Relaxed structures from a DFT study of Mo(CH3C(O)CHC(CH2)O)(acac) adsorbed on Mo(321)

They can include metastable forms and reference structures, such as a clean host or a free molecule. Learned potentials proposed many of the starting structures, and made any amorphous part.

A slab (C10H13Mo100O4), relaxed in rev-vdW-DF2 with the first 45 atoms held:
127
Lattice="13.6343 0 0 -5.9991 12.2436 0 0 0 25" pbc="T T F"
Mo 0 0 6
Mo 2.363 1.36 6
Mo 4.727 2.721 6
Mo 7.09 4.081 6
Mo 9.453 5.442 6
Mo -1.818 6.802 6
Mo 0.545 8.162 6
Mo 2.909 9.523 6
Mo 5.272 10.883 6
Mo 9.271 0.291 6.841
Mo 11.635 1.652 6.841
Mo 0.364 3.012 6.841
Mo 2.727 4.373 6.841
Mo 5.09 5.733 6.841
Mo 7.453 7.093 6.841
Mo -3.818 8.454 6.841
Mo -1.454 9.814 6.841
Mo 0.909 11.175 6.841
Mo 4.908 0.583 7.683
Mo 7.272 1.943 7.683
Mo 9.635 3.304 7.683
Mo -1.636 4.664 7.683
Mo 0.727 6.025 7.683
Mo 3.09 7.385 7.683
Mo 5.454 8.745 7.683
Mo 7.817 10.106 7.683
Mo -3.454 11.466 7.683
Mo 0.545 0.875 8.525
Mo 2.909 2.235 8.525
Mo 5.272 3.595 8.525
Mo 7.635 4.956 8.525
Mo 9.998 6.316 8.525
Mo -1.272 7.677 8.525
Mo 1.091 9.037 8.525
Mo 3.454 10.397 8.525
Mo 5.817 11.758 8.525
Mo 9.817 1.166 9.366
Mo 12.18 2.526 9.366
Mo 0.909 3.887 9.366
Mo 3.272 5.247 9.366
Mo 5.636 6.608 9.366
Mo 7.999 7.968 9.366
Mo -3.272 9.328 9.366
Mo -0.909 10.689 9.366
Mo 1.454 12.049 9.366
Mo 3.082 0.102 10.188
Mo 5.46 1.468 10.21
Mo 7.82 2.834 10.207
Mo 10.184 4.2 10.21
Mo -1.079 5.559 10.203
Mo 1.283 6.914 10.208
Mo 3.65 8.278 10.22
Mo 6.005 9.64 10.228
Mo -5.272 10.999 10.219
Mo 12.397 0.423 11.072
Mo 1.12 1.784 11.075
Mo 3.45 3.138 11.06
Mo 5.828 4.496 11.072
Mo 8.191 5.854 11.083
Mo -3.057 7.224 11.058
Mo -0.688 8.581 11.059
Mo 1.682 9.949 11.068
Mo 4.035 11.318 11.073
Mo 8.021 0.709 11.912
Mo 10.392 2.069 11.895
Mo -0.879 3.446 11.906
Mo 1.495 4.794 11.903
Mo 3.866 6.16 11.92
Mo 6.206 7.515 11.927
Mo 8.552 8.857 11.876
Mo -2.72 10.205 11.868
Mo -0.342 11.56 11.862
Mo 3.66 0.945 12.74
Mo 6.011 2.327 12.697
Mo 8.378 3.702 12.758
Mo 10.732 5.074 12.756
Mo -0.526 6.452 12.756
Mo 1.856 7.801 12.762
Mo 4.175 9.159 12.793
Mo 6.551 10.486 12.76
Mo -4.712 11.857 12.802
Mo 12.883 1.308 13.544
Mo 8.736 6.73 13.472
Mo -2.548 8.057 13.463
Mo -0.182 9.462 13.478
Mo 2.188 10.814 13.496
Mo 4.537 12.165 13.478
Mo 1.571 2.622 13.614
Mo 3.955 3.95 13.569
Mo 6.363 5.306 13.628
Mo 10.904 2.932 14.215
Mo -0.377 4.338 14.224
Mo 1.976 5.658 14.226
Mo 6.772 8.373 14.207
Mo 6.236 0.233 14.292
Mo 8.499 1.628 14.303
Mo 4.342 6.925 14.256
Mo -4.535 9.802 14.295
Mo -2.103 11.003 14.288
Mo 3.939 1.592 15.23
C 0.766 1.009 15.407
C -4.957 11.77 15.431
O 1.921 1.852 15.515
O 4.544 3.539 15.569
C 5.8 4.115 15.69
C 5.782 5.573 15.827
H 7.754 11.273 15.779
C 6.942 3.318 15.968
C -3.755 11.196 16.047
O -2.592 11.973 16.044
O 5.799 1.149 16.082
C 7.013 1.889 16.14
H 4.803 5.914 16.249
H 7.828 3.877 16.278
H 6.613 5.993 16.406
H 12.503 0.899 16.495
C -0.152 1.397 16.572
H -0.315 2.486 16.597
H 8.023 0.299 17.216
H -4.671 9.608 17.204
C 7.878 1.386 17.287
H 8.868 1.871 17.276
C -3.864 10.354 17.299
H 0.323 1.091 17.525
H -2.922 9.821 17.49
H -4.099 10.991 18.172
H 7.399 1.615 18.257

A slab (C10H13Mo100O4), relaxed in rev-vdW-DF2 with the first 45 atoms held:
127
Lattice="13.6343 0 0 -5.9991 12.2436 0 0 0 25" pbc="T T F"
Mo 0 0 6
Mo 2.363 1.36 6
Mo 4.727 2.721 6
Mo 7.09 4.081 6
Mo 9.453 5.442 6
Mo -1.818 6.802 6
Mo 0.545 8.162 6
Mo 2.909 9.523 6
Mo 5.272 10.883 6
Mo 9.271 0.291 6.841
Mo 11.635 1.652 6.841
Mo 0.364 3.012 6.841
Mo 2.727 4.373 6.841
Mo 5.09 5.733 6.841
Mo 7.453 7.093 6.841
Mo -3.818 8.454 6.841
Mo -1.454 9.814 6.841
Mo 0.909 11.175 6.841
Mo 4.908 0.583 7.683
Mo 7.272 1.943 7.683
Mo 9.635 3.304 7.683
Mo -1.636 4.664 7.683
Mo 0.727 6.025 7.683
Mo 3.09 7.385 7.683
Mo 5.454 8.745 7.683
Mo 7.817 10.106 7.683
Mo -3.454 11.466 7.683
Mo 0.545 0.875 8.525
Mo 2.909 2.235 8.525
Mo 5.272 3.595 8.525
Mo 7.635 4.956 8.525
Mo 9.998 6.316 8.525
Mo -1.272 7.677 8.525
Mo 1.091 9.037 8.525
Mo 3.454 10.397 8.525
Mo 5.817 11.758 8.525
Mo 9.817 1.166 9.366
Mo 12.18 2.526 9.366
Mo 0.909 3.887 9.366
Mo 3.272 5.247 9.366
Mo 5.636 6.608 9.366
Mo 7.999 7.968 9.366
Mo -3.272 9.328 9.366
Mo -0.909 10.689 9.366
Mo 1.454 12.049 9.366
Mo 3.086 0.1 10.184
Mo 5.461 1.469 10.212
Mo 7.826 2.828 10.208
Mo 10.188 4.194 10.212
Mo -1.077 5.557 10.201
Mo 1.284 6.921 10.203
Mo 3.65 8.278 10.221
Mo 6.009 9.639 10.23
Mo -5.267 10.998 10.23
Mo 3.457 3.146 11.047
Mo 12.397 0.418 11.076
Mo 1.112 1.782 11.079
Mo 5.835 4.496 11.069
Mo 8.19 5.847 11.073
Mo -3.061 7.219 11.058
Mo -0.695 8.587 11.07
Mo 1.681 9.955 11.071
Mo 4.041 11.312 11.072
Mo 8.029 0.705 11.914
Mo 10.417 2.058 11.911
Mo -0.885 3.442 11.912
Mo 1.493 4.808 11.905
Mo 3.867 6.164 11.918
Mo 6.207 7.503 11.923
Mo 8.566 8.851 11.869
Mo -2.722 10.219 11.877
Mo -0.343 11.567 11.869
Mo 3.636 0.982 12.732
Mo 6.015 2.331 12.694
Mo -0.524 6.447 12.748
Mo 8.392 3.686 12.757
Mo 10.726 5.08 12.753
Mo 1.852 7.81 12.763
Mo 4.178 9.165 12.79
Mo 6.56 10.471 12.765
Mo -4.723 11.884 12.799
Mo 8.732 6.683 13.472
Mo -2.58 8.069 13.5
Mo -0.206 9.469 13.479
Mo 2.187 10.826 13.5
Mo 4.544 12.152 13.48
Mo 12.959 1.206 13.61
Mo 1.569 2.718 13.572
Mo 3.984 3.971 13.55
Mo 6.383 5.298 13.63
Mo 10.889 2.905 14.214
Mo -0.407 4.363 14.213
Mo 1.972 5.703 14.231
Mo 6.752 8.327 14.197
Mo 6.22 0.243 14.304
Mo 8.477 1.609 14.315
Mo 4.342 6.932 14.257
Mo -4.46 9.636 14.278
Mo -2.129 11.088 14.258
Mo 3.891 1.634 15.213
C 0.644 0.156 15.292
C 0.713 1.585 15.611
O 1.963 2.196 15.584
O 4.529 3.569 15.57
C -4.214 11.475 15.642
C 5.789 4.12 15.705
H 7.341 11.95 15.654
C 5.791 5.58 15.826
O -2.951 12.059 15.896
C 6.913 3.303 15.981
O 5.733 1.145 16.089
C 6.964 1.868 16.144
H 4.815 5.934 16.246
H 7.81 3.844 16.292
H 8.568 9.498 16.285
H 6.626 5.995 16.404
H -0.149 3.233 16.739
C -4.556 10.443 16.702
H 12.512 1.73 16.759
C -0.099 2.129 16.767
H 7.94 0.27 17.241
H -3.647 10.107 17.217
C 7.811 1.359 17.302
H 8.81 1.826 17.292
H 8.329 10.799 17.428
H 0.391 1.845 17.719
H 7.33 1.605 18.266

A slab (C10H13Mo100O4), relaxed in rev-vdW-DF2 with the first 45 atoms held:
127
Lattice="13.6343 0 0 -5.9991 12.2436 0 0 0 25" pbc="T T F"
Mo 0 0 6
Mo 2.363 1.36 6
Mo 4.727 2.721 6
Mo 7.09 4.081 6
Mo 9.453 5.442 6
Mo -1.818 6.802 6
Mo 0.545 8.162 6
Mo 2.909 9.523 6
Mo 5.272 10.883 6
Mo 9.271 0.291 6.841
Mo 11.635 1.652 6.841
Mo 0.364 3.012 6.841
Mo 2.727 4.373 6.841
Mo 5.09 5.733 6.841
Mo 7.453 7.093 6.841
Mo -3.818 8.454 6.841
Mo -1.454 9.814 6.841
Mo 0.909 11.175 6.841
Mo 4.908 0.583 7.683
Mo 7.272 1.943 7.683
Mo 9.635 3.304 7.683
Mo -1.636 4.664 7.683
Mo 0.727 6.025 7.683
Mo 3.09 7.385 7.683
Mo 5.454 8.745 7.683
Mo 7.817 10.106 7.683
Mo -3.454 11.466 7.683
Mo 0.545 0.875 8.525
Mo 2.909 2.235 8.525
Mo 5.272 3.595 8.525
Mo 7.635 4.956 8.525
Mo 9.998 6.316 8.525
Mo -1.272 7.677 8.525
Mo 1.091 9.037 8.525
Mo 3.454 10.397 8.525
Mo 5.817 11.758 8.525
Mo 9.817 1.166 9.366
Mo 12.18 2.526 9.366
Mo 0.909 3.887 9.366
Mo 3.272 5.247 9.366
Mo 5.636 6.608 9.366
Mo 7.999 7.968 9.366
Mo -3.272 9.328 9.366
Mo -0.909 10.689 9.366
Mo 1.454 12.049 9.366
Mo 3.099 0.121 10.208
Mo 5.465 1.477 10.211
Mo 7.828 2.825 10.215
Mo 10.196 4.191 10.223
Mo -1.078 5.56 10.225
Mo 1.285 6.92 10.231
Mo 3.628 8.269 10.191
Mo 6.007 9.632 10.208
Mo -5.269 10.999 10.199
Mo 12.375 0.419 11.066
Mo 1.105 1.782 11.074
Mo 3.489 3.149 11.063
Mo 5.854 4.493 11.071
Mo 8.22 5.856 11.065
Mo -3.058 7.224 11.07
Mo -0.694 8.581 11.062
Mo 1.674 9.947 11.082
Mo 4 11.305 11.063
Mo 8.042 0.704 11.928
Mo 10.412 2.081 11.921
Mo -0.876 3.438 11.921
Mo 1.491 4.797 11.885
Mo 3.845 6.149 11.888
Mo 6.21 7.478 11.855
Mo 8.565 8.865 11.896
Mo -2.723 10.236 11.881
Mo -0.319 11.591 11.917
Mo 4.217 9.159 12.733
Mo 6.568 10.496 12.694
Mo -4.71 11.87 12.746
Mo 3.651 1.01 12.752
Mo 6.008 2.358 12.771
Mo 8.399 3.711 12.773
Mo 10.716 5.067 12.794
Mo -0.536 6.411 12.763
Mo 1.847 7.808 12.825
Mo 1.66 2.636 13.472
Mo 3.984 4.002 13.497
Mo 6.366 5.374 13.483
Mo 8.729 6.73 13.495
Mo -2.586 8.054 13.487
Mo -0.309 9.42 13.463
Mo 12.951 1.25 13.597
Mo 4.523 12.125 13.577
Mo 2.084 10.764 13.754
Mo 6.123 0.169 14.237
Mo 8.534 1.555 14.215
Mo -0.341 4.288 14.195
Mo -2.236 11.061 14.215
Mo 10.922 2.852 14.26
Mo 2.056 5.661 14.265
Mo 4.448 7.024 14.262
Mo 6.787 8.375 14.296
Mo -4.587 9.78 14.306
C 1.342 8.963 15.111
Mo 4.576 9.83 15.222
H 0.254 8.676 15.302
C 2.183 7.727 15.415
O 5.249 11.743 15.541
C 12.5 0.042 15.688
C 12.486 1.498 15.823
O 3.525 8.058 15.794
C 1.57 10.248 15.822
O 2.877 10.634 15.927
C 7.607 11.44 15.983
O 6.389 9.284 16.111
C 7.621 10.006 16.16
H 11.521 1.837 16.273
H 1.663 5.7 16.325
H -5.126 11.962 16.314
H -0.298 1.929 16.363
C 1.56 6.831 16.482
H 0.482 7.005 16.598
H -0.353 10.495 16.779
C 0.709 10.707 16.969
H 8.591 8.388 17.228
H 0.838 11.786 17.151
C 8.478 9.478 17.301
H -4.152 9.932 17.282
H 2.081 6.989 17.44
H 1.011 10.175 17.892
H 8.012 9.721 18.273

A slab (C10H13Mo100O4), relaxed in rev-vdW-DF2 with the first 45 atoms held:
127
Lattice="13.6343 0 0 -5.9991 12.2436 0 0 0 25" pbc="T T F"
Mo 0 0 6
Mo 2.363 1.36 6
Mo 4.727 2.721 6
Mo 7.09 4.081 6
Mo 9.453 5.442 6
Mo -1.818 6.802 6
Mo 0.545 8.162 6
Mo 2.909 9.523 6
Mo 5.272 10.883 6
Mo 9.271 0.291 6.841
Mo 11.635 1.652 6.841
Mo 0.364 3.012 6.841
Mo 2.727 4.373 6.841
Mo 5.09 5.733 6.841
Mo 7.453 7.093 6.841
Mo -3.818 8.454 6.841
Mo -1.454 9.814 6.841
Mo 0.909 11.175 6.841
Mo 4.908 0.583 7.683
Mo 7.272 1.943 7.683
Mo 9.635 3.304 7.683
Mo -1.636 4.664 7.683
Mo 0.727 6.025 7.683
Mo 3.09 7.385 7.683
Mo 5.454 8.745 7.683
Mo 7.817 10.106 7.683
Mo -3.454 11.466 7.683
Mo 0.545 0.875 8.525
Mo 2.909 2.235 8.525
Mo 5.272 3.595 8.525
Mo 7.635 4.956 8.525
Mo 9.998 6.316 8.525
Mo -1.272 7.677 8.525
Mo 1.091 9.037 8.525
Mo 3.454 10.397 8.525
Mo 5.817 11.758 8.525
Mo 9.817 1.166 9.366
Mo 12.18 2.526 9.366
Mo 0.909 3.887 9.366
Mo 3.272 5.247 9.366
Mo 5.636 6.608 9.366
Mo 7.999 7.968 9.366
Mo -3.272 9.328 9.366
Mo -0.909 10.689 9.366
Mo 1.454 12.049 9.366
Mo 3.095 0.114 10.209
Mo 5.468 1.478 10.212
Mo 7.826 2.838 10.223
Mo 10.188 4.195 10.224
Mo -1.083 5.559 10.218
Mo 1.283 6.921 10.216
Mo 3.647 8.272 10.181
Mo 5.999 9.636 10.228
Mo -5.268 10.998 10.213
Mo 1.68 9.934 11.047
Mo 12.381 0.427 11.075
Mo 1.129 1.782 11.063
Mo 3.494 3.136 11.068
Mo 5.856 4.496 11.085
Mo 8.212 5.859 11.077
Mo -3.062 7.223 11.066
Mo -0.7 8.577 11.066
Mo 4.018 11.316 11.06
Mo 8.009 0.7 11.899
Mo 10.369 2.088 11.921
Mo -0.876 3.439 11.913
Mo 1.483 4.784 11.898
Mo 3.831 6.146 11.861
Mo 6.171 7.478 11.89
Mo 8.541 8.857 11.927
Mo -2.728 10.227 11.897
Mo -0.348 11.576 11.866
Mo 1.857 7.774 12.731
Mo 6.567 10.533 12.739
Mo 3.682 0.981 12.763
Mo 6.036 2.353 12.771
Mo 8.384 3.701 12.804
Mo 10.74 5.058 12.801
Mo -0.534 6.42 12.767
Mo 4.201 9.176 12.771
Mo -4.712 11.87 12.776
Mo -0.229 9.402 13.429
Mo 12.943 1.291 13.466
Mo 1.641 2.598 13.484
Mo 3.994 3.985 13.474
Mo 6.35 5.349 13.488
Mo 8.71 6.68 13.483
Mo -2.578 8.023 13.48
Mo 2.131 10.788 13.522
Mo 4.593 12.169 13.579
Mo -0.325 4.281 14.234
Mo 2.018 5.604 14.211
Mo -4.501 9.68 14.236
Mo -2.214 11.024 14.248
Mo 6.1 0.101 14.282
Mo 8.563 1.479 14.285
Mo 10.963 2.909 14.262
Mo 4.319 6.988 14.37
Mo 6.744 8.334 14.36
Mo 4.307 9.821 15.27
O 2.343 10.405 15.655
O 4.827 11.819 15.656
C 10.039 0.657 16.05
C 1.813 11.622 16.025
O 6.183 9.488 16.107
H 11.705 2.084 16.231
O 3.667 8.114 16.189
C 8.648 0.506 16.363
C 0.397 11.612 16.358
C 4.408 7.01 16.561
C 5.836 7.129 16.611
C 6.674 8.277 16.569
H 0.017 10.63 16.657
C 10.846 1.664 16.825
H 6.349 6.218 16.936
H 6.088 0.184 17.03
H 8.617 9.13 16.963
H 8.225 1.217 17.08
H 2.654 5.864 17.063
H 10.222 2.485 17.204
H 4.2 5.039 17.398
C 3.686 6.01 17.422
H 8.458 7.407 17.397
C 7.932 8.371 17.382
H 11.353 1.175 17.676
H 7.706 8.668 18.423
H 3.632 6.357 18.47
